Relaxed structures from a DFT study of (CH3)2NNH2 adsorbed on Rh(111)

They can include metastable forms and reference structures, such as a clean host or a free molecule. Learned potentials proposed many of the starting structures, and made any amorphous part.

A slab (C2H8N2Rh64), relaxed in rev-vdW-DF2 with the first 32 atoms held:
76
Lattice="10.7803 0 0 -5.3901 9.336 0 0 0 25" pbc="T T F"
Rh 0 1.556 6
Rh 2.695 1.556 6
Rh 5.39 1.556 6
Rh 8.085 1.556 6
Rh -1.347 3.89 6
Rh 1.347 3.89 6
Rh 4.043 3.89 6
Rh 6.738 3.89 6
Rh -2.695 6.224 6
Rh 0 6.224 6
Rh 2.695 6.224 6
Rh 5.39 6.224 6
Rh -4.043 8.558 6
Rh -1.348 8.558 6
Rh 1.348 8.558 6
Rh 4.043 8.558 6
Rh 1.347 0.778 8.2
Rh 4.043 0.778 8.2
Rh 6.738 0.778 8.2
Rh 9.433 0.778 8.2
Rh 0 3.112 8.2
Rh 2.695 3.112 8.2
Rh 5.39 3.112 8.2
Rh 8.085 3.112 8.2
Rh -1.347 5.446 8.2
Rh 1.347 5.446 8.2
Rh 4.043 5.446 8.2
Rh 6.738 5.446 8.2
Rh -2.695 7.78 8.2
Rh 0 7.78 8.2
Rh 2.695 7.78 8.2
Rh 5.39 7.78 8.2
Rh 2.695 0.006 10.362
Rh 5.388 0.004 10.37
Rh 8.079 0 10.368
Rh 10.773 0.001 10.363
Rh 1.345 2.336 10.357
Rh 6.729 2.339 10.365
Rh 9.425 2.336 10.366
Rh 4.038 2.36 10.402
Rh -0.005 4.673 10.357
Rh 2.688 4.669 10.367
Rh 5.373 4.668 10.377
Rh 8.076 4.672 10.364
Rh -1.345 7.008 10.362
Rh 1.359 6.995 10.398
Rh 4.03 6.999 10.376
Rh 6.732 7.005 10.355
Rh 2.683 1.547 12.521
Rh -0.01 1.554 12.531
Rh 5.388 1.557 12.539
Rh 8.077 1.559 12.537
Rh -1.363 3.896 12.531
Rh 1.295 3.878 12.502
Rh 6.745 3.889 12.526
Rh -2.699 6.232 12.53
Rh -0.026 6.229 12.534
Rh 5.424 6.25 12.502
Rh -4.046 8.566 12.534
Rh -1.355 8.562 12.535
Rh 1.336 8.572 12.539
Rh 4.041 8.574 12.531
Rh 4.024 3.898 12.647
Rh 2.691 6.219 12.615
N 3.029 5.764 14.658
N 3.703 4.44 14.777
H 1.833 3.464 14.955
H 5.601 5.337 15.029
H 3.649 6.488 15.045
H 2.149 5.748 15.192
H 3.249 2.518 15.478
C 2.795 3.517 15.492
H 5.478 3.637 15.544
C 4.958 4.604 15.543
H 2.645 3.858 16.534
H 4.738 4.925 16.578

A slab (C2H8N2Rh64), relaxed in rev-vdW-DF2 with the first 32 atoms held:
76
Lattice="10.7803 0 0 -5.3901 9.336 0 0 0 25" pbc="T T F"
Rh 0 1.556 6
Rh 2.695 1.556 6
Rh 5.39 1.556 6
Rh 8.085 1.556 6
Rh -1.347 3.89 6
Rh 1.347 3.89 6
Rh 4.043 3.89 6
Rh 6.738 3.89 6
Rh -2.695 6.224 6
Rh 0 6.224 6
Rh 2.695 6.224 6
Rh 5.39 6.224 6
Rh -4.043 8.558 6
Rh -1.348 8.558 6
Rh 1.348 8.558 6
Rh 4.043 8.558 6
Rh 1.347 0.778 8.2
Rh 4.043 0.778 8.2
Rh 6.738 0.778 8.2
Rh 9.433 0.778 8.2
Rh 0 3.112 8.2
Rh 2.695 3.112 8.2
Rh 5.39 3.112 8.2
Rh 8.085 3.112 8.2
Rh -1.347 5.446 8.2
Rh 1.347 5.446 8.2
Rh 4.043 5.446 8.2
Rh 6.738 5.446 8.2
Rh -2.695 7.78 8.2
Rh 0 7.78 8.2
Rh 2.695 7.78 8.2
Rh 5.39 7.78 8.2
Rh 2.69 0.003 10.365
Rh 5.386 0.006 10.364
Rh 8.077 0.007 10.365
Rh 10.774 0.003 10.365
Rh 1.341 2.338 10.365
Rh 4.04 2.339 10.361
Rh 9.424 2.339 10.36
Rh 6.732 2.35 10.387
Rh -0.01 4.672 10.365
Rh 2.695 4.671 10.364
Rh 5.397 4.665 10.387
Rh 8.066 4.664 10.388
Rh -1.354 7.002 10.363
Rh 1.342 7.005 10.366
Rh 4.039 7.002 10.364
Rh 6.733 7.003 10.359
Rh 8.085 1.548 12.524
Rh -0.005 1.558 12.53
Rh 2.684 1.558 12.529
Rh 5.377 1.55 12.52
Rh -1.339 3.896 12.524
Rh 1.339 3.897 12.532
Rh 4.017 3.896 12.524
Rh -2.698 6.239 12.519
Rh -0.006 6.231 12.534
Rh 2.683 6.232 12.534
Rh 5.374 6.244 12.522
Rh -4.05 8.565 12.53
Rh -1.355 8.562 12.536
Rh 1.339 8.56 12.533
Rh 4.033 8.563 12.533
Rh 6.73 3.893 12.702
N 6.718 3.962 14.9
H -3.265 5.8 15.009
H 5.876 5.78 15.006
H -1.955 3.832 15.096
H 4.613 3.783 15.084
H 5.521 2.241 15.157
H 7.953 2.269 15.162
N 6.701 5.319 15.43
C 5.52 3.295 15.471
C 7.927 3.322 15.478
H 5.551 3.379 16.571
H 7.888 3.403 16.577

A slab (C2H8N2Rh64), relaxed in rev-vdW-DF2 with the first 32 atoms held:
76
Lattice="10.7803 0 0 -5.3901 9.336 0 0 0 25" pbc="T T F"
Rh 0 1.556 6
Rh 2.695 1.556 6
Rh 5.39 1.556 6
Rh 8.085 1.556 6
Rh -1.347 3.89 6
Rh 1.347 3.89 6
Rh 4.043 3.89 6
Rh 6.738 3.89 6
Rh -2.695 6.224 6
Rh 0 6.224 6
Rh 2.695 6.224 6
Rh 5.39 6.224 6
Rh -4.043 8.558 6
Rh -1.348 8.558 6
Rh 1.348 8.558 6
Rh 4.043 8.558 6
Rh 1.347 0.778 8.2
Rh 4.043 0.778 8.2
Rh 6.738 0.778 8.2
Rh 9.433 0.778 8.2
Rh 0 3.112 8.2
Rh 2.695 3.112 8.2
Rh 5.39 3.112 8.2
Rh 8.085 3.112 8.2
Rh -1.347 5.446 8.2
Rh 1.347 5.446 8.2
Rh 4.043 5.446 8.2
Rh 6.738 5.446 8.2
Rh -2.695 7.78 8.2
Rh 0 7.78 8.2
Rh 2.695 7.78 8.2
Rh 5.39 7.78 8.2
Rh 2.685 0.003 10.367
Rh 5.389 0.003 10.364
Rh 1.341 2.334 10.363
Rh 4.037 2.337 10.365
Rh 6.735 2.333 10.365
Rh 9.428 2.334 10.361
Rh -0.005 4.672 10.366
Rh 2.692 4.675 10.364
Rh 5.382 4.673 10.361
Rh 8.079 4.671 10.365
Rh -1.354 7.006 10.366
Rh 1.346 7.006 10.362
Rh 4.039 7.02 10.389
Rh 6.729 7.005 10.359
Rh 2.7 9.333 10.387
Rh 5.372 9.332 10.387
Rh -0.001 1.575 12.52
Rh 2.691 1.563 12.534
Rh 5.378 1.563 12.533
Rh 8.067 1.575 12.521
Rh -1.355 3.899 12.529
Rh 1.341 3.894 12.535
Rh 4.036 3.893 12.532
Rh 6.728 3.896 12.532
Rh -2.7 6.227 12.532
Rh -0.011 6.227 12.53
Rh 2.682 6.218 12.52
Rh 5.392 6.214 12.522
Rh -4.036 8.563 12.524
Rh -1.353 8.564 12.534
Rh 1.326 8.562 12.526
Rh 4.037 8.565 12.701
N 4.128 8.569 14.901
H 5.707 7.333 14.985
H -4.678 8.927 14.993
H 9.906 1.308 15.1
H 3.45 6.57 15.09
H 8.178 0.845 15.15
H 2.176 7.824 15.198
N 5.451 8.239 15.412
C 9.189 0.563 15.475
C 3.204 7.566 15.488
H 9.247 0.506 16.575
H 3.318 7.569 16.585

A slab (C2H8N2Rh64), relaxed in rev-vdW-DF2 with the first 32 atoms held:
76
Lattice="10.7803 0 0 -5.3901 9.336 0 0 0 25" pbc="T T F"
Rh 0 1.556 6
Rh 2.695 1.556 6
Rh 5.39 1.556 6
Rh 8.085 1.556 6
Rh -1.347 3.89 6
Rh 1.347 3.89 6
Rh 4.043 3.89 6
Rh 6.738 3.89 6
Rh -2.695 6.224 6
Rh 0 6.224 6
Rh 2.695 6.224 6
Rh 5.39 6.224 6
Rh -4.043 8.558 6
Rh -1.348 8.558 6
Rh 1.348 8.558 6
Rh 4.043 8.558 6
Rh 1.347 0.778 8.2
Rh 4.043 0.778 8.2
Rh 6.738 0.778 8.2
Rh 9.433 0.778 8.2
Rh 0 3.112 8.2
Rh 2.695 3.112 8.2
Rh 5.39 3.112 8.2
Rh 8.085 3.112 8.2
Rh -1.347 5.446 8.2
Rh 1.347 5.446 8.2
Rh 4.043 5.446 8.2
Rh 6.738 5.446 8.2
Rh -2.695 7.78 8.2
Rh 0 7.78 8.2
Rh 2.695 7.78 8.2
Rh 5.39 7.78 8.2
Rh 2.689 0.001 10.361
Rh 5.385 0 10.362
Rh 8.079 0.002 10.362
Rh 10.775 0.005 10.365
Rh -1.351 2.343 10.367
Rh 1.34 2.344 10.368
Rh 4.037 2.338 10.365
Rh 6.732 2.338 10.365
Rh -2.696 4.673 10.364
Rh -0.005 4.681 10.383
Rh 2.686 4.674 10.363
Rh 5.384 4.673 10.364
Rh -4.043 7.006 10.364
Rh -1.342 7 10.388
Rh 1.329 6.999 10.388
Rh 4.032 7.006 10.364
Rh -0.008 1.555 12.532
Rh 2.688 1.559 12.531
Rh 5.382 1.562 12.534
Rh 8.076 1.559 12.534
Rh -1.369 3.882 12.528
Rh 1.354 3.878 12.532
Rh 4.04 3.895 12.53
Rh 6.723 3.894 12.53
Rh -2.727 6.233 12.527
Rh 2.708 6.233 12.526
Rh 5.381 6.232 12.532
Rh -4.054 8.566 12.533
Rh -1.365 8.584 12.526
Rh 1.345 8.58 12.523
Rh 4.035 8.565 12.533
Rh -0.007 6.234 12.665
H -1.224 4.045 14.782
H 1.31 4.119 14.782
N -0.031 6.48 14.818
H -0.878 7.04 14.987
H 0.772 7.101 14.995
C -1.181 4.62 15.75
C 1.237 4.696 15.746
H -2.089 5.235 15.82
N 0.003 5.448 15.826
H 2.105 5.367 15.805
H -1.159 3.899 16.576
H 1.266 3.98 16.578
